Relaxed structures: Hg0.1875Mg0.8125Te/Hg0.375Cd0.625Te on Hg0.375Cd0.625Te(001)

Each layer is strained to the substrate's lattice, and an alloy is one quasirandom cell.

Bulk Hg0.1875Mg0.8125Te, strained in its (001) plane (Hg0.1875Mg0.8125Te), relaxed in r2SCAN+rVV10:
{"group": "P2", "cell": {"a": 9.238, "b": 12.769, "c": 9.238, "beta": 90.0}, "sites": [["Hg", "1c", 0.5, 0.4355, 0], ["Hg", "1c", 0.5, 0.9375, 0], ["Hg", "1d", 0.5, 0.4362, 0.5], ["Mg", "1a", 0, 0.4396, 0], ["Mg", "1a", 0, 0.9396, 0], ["Mg", "1b", 0, 0.4391, 0.5], ["Mg", "1b", 0, 0.9376, 0.5], ["Mg", "1d", 0.5, 0.9367, 0.5], ["Mg", "2e", 0.2494, 0.6875, 0.2504], ["Mg", "2e", 0.2494, 0.6875, 0.7496], ["Mg", "2e", 0.2496, 0.1873, 0.25], ["Mg", "2e", 0.2497, 0.1872, 0.7501], ["Te", "2e", 0, 0.0623, 0.2506], ["Te", "2e", 0, 0.5629, 0.7498], ["Te", "2e", 0.2453, 0.3103, 0], ["Te", "2e", 0.2456, 0.3106, 0.5001], ["Te", "2e", 0.2458, 0.8108, 0], ["Te", "2e", 0.2499, 0.8125, 0.5], ["Te", "2e", 0.5, 0.5656, 0.2497], ["Te", "2e", 0.5, 0.0646, 0.2539]]}

Bulk Hg0.375Cd0.625Te, strained in its (001) plane (Hg0.375Cd0.625Te), relaxed in r2SCAN+rVV10:
{"group": "Pm", "cell": {"a": 9.238, "b": 9.238, "c": 13.051, "beta": 90.0}, "sites": [["Cd", "1a", 0.4999, 0, 0.0625], ["Cd", "1b", 0.0001, 0.5, 0.0624], ["Cd", "1b", 0.5, 0.5, 0.0624], ["Cd", "1b", 0.5002, 0.5, 0.5625], ["Cd", "2c", 0.2501, 0.2501, 0.8126], ["Cd", "2c", 0.7498, 0.2501, 0.8125], ["Cd", "2c", 0.75, 0.2501, 0.3125], ["Hg", "1a", 0.5, 0, 0.5624], ["Hg", "1a", 0.9999, 0, 0.0624], ["Hg", "1a", 0.9999, 0, 0.5626], ["Hg", "1b", 0.9999, 0.5, 0.5627], ["Hg", "2c", 0.2501, 0.2501, 0.3125], ["Te", "1a", 0.2499, 0, 0.4375], ["Te", "1a", 0.2504, 0, 0.9372], ["Te", "1a", 0.7493, 0, 0.937], ["Te", "1a", 0.7501, 0, 0.437], ["Te", "1b", 0.25, 0.5, 0.9376], ["Te", "1b", 0.2502, 0.5, 0.4378], ["Te", "1b", 0.7496, 0.5, 0.4373], ["Te", "1b", 0.7501, 0.5, 0.9375], ["Te", "2c", 0, 0.2499, 0.6881], ["Te", "2c", 0.4999, 0.2505, 0.6877], ["Te", "2c", 0.5006, 0.25, 0.1871], ["Te", "2c", 0.9996, 0.2504, 0.1875]]}

A superlattice of the two layers (15 Cd, 13 Hg, 20 Mg and 48 Te atoms), relaxed in r2SCAN:
96
Lattice="9.2376 0 0 0 9.2376 0 0 0 38.7305" pbc="T T T"
Mg 0 4.624 0.848
Mg 4.619 4.625 0.82
Hg 0 9.235 0.835
Mg 4.619 9.232 0.801
Te 2.317 4.618 2.408
Te 6.921 4.618 2.408
Te 2.359 9.236 2.443
Te 6.879 9.236 2.442
Mg 2.329 2.317 3.997
Mg 6.909 2.317 3.997
Mg 2.329 6.918 3.999
Mg 6.909 6.918 3.999
Te 0 2.307 5.533
Te 0 6.928 5.535
Te 4.619 2.312 5.598
Te 4.619 6.924 5.599
Hg 0 -0.001 7.201
Mg 4.619 -0.001 7.167
Hg 0 4.617 7.195
Mg 4.619 4.617 7.173
Te 2.354 -0.001 8.808
Te 6.884 -0.001 8.808
Te 2.352 4.618 8.806
Te 6.886 4.618 8.806
Mg 2.316 2.308 10.375
Mg 6.922 2.308 10.375
Mg 2.316 6.928 10.375
Mg 6.922 6.928 10.375
Te 0 2.35 11.929
Te 0 6.886 11.929
Te 4.619 2.313 11.966
Te 4.619 6.924 11.966
Hg 0 0 13.55
Mg 4.619 0 13.53
Mg 0 4.618 13.563
Mg 4.619 4.618 13.551
Te 2.312 4.618 15.133
Te 6.926 4.618 15.133
Te 2.352 0 15.164
Te 6.886 0 15.164
Mg 2.311 2.317 16.72
Mg 6.927 2.317 16.72
Mg 2.311 6.92 16.718
Mg 6.926 6.92 16.718
Te 0 2.318 18.279
Te 4.619 2.313 18.287
Te 0 6.915 18.275
Te 4.619 6.927 18.286
Cd 4.619 0.003 19.928
Cd 0 4.616 19.934
Cd 4.619 4.618 19.936
Hg 0 9.235 19.929
Te 2.308 4.627 21.569
Te 6.929 4.627 21.569
Te 2.313 9.234 21.57
Te 6.925 9.234 21.57
Hg 2.309 2.311 23.21
Hg 6.928 2.311 23.21
Cd 2.309 6.93 23.215
Cd 6.928 6.93 23.215
Te 0 6.93 24.846
Te 4.619 6.926 24.847
Te 0 2.309 24.852
Te 4.619 2.312 24.855
Hg 0 0 26.493
Hg 4.619 0 26.495
Hg 0 4.62 26.49
Cd 4.619 4.623 26.489
Te 2.309 0 28.14
Te 6.929 0 28.14
Te 2.316 4.619 28.133
Te 6.922 4.619 28.133
Cd 2.31 2.311 29.77
Cd 6.927 2.311 29.77
Cd 2.31 6.927 29.769
Cd 6.927 6.927 29.769
Te 0 2.314 31.403
Te 4.619 2.309 31.406
Te 0 6.921 31.402
Te 4.619 6.931 31.408
Hg 0 0 33.047
Cd 4.619 0.004 33.045
Cd 0 4.616 33.046
Cd 4.619 4.618 33.04
Te 2.311 4.626 34.675
Te 6.926 4.626 34.675
Te 2.314 9.237 34.688
Te 6.923 9.237 34.688
Hg 2.314 2.314 36.324
Hg 6.924 2.314 36.324
Cd 2.314 6.928 36.324
Cd 6.924 6.928 36.324
Te 0 2.342 37.967
Te 4.619 2.314 37.989
Te 0 6.89 37.955
Te 4.619 6.925 37.974
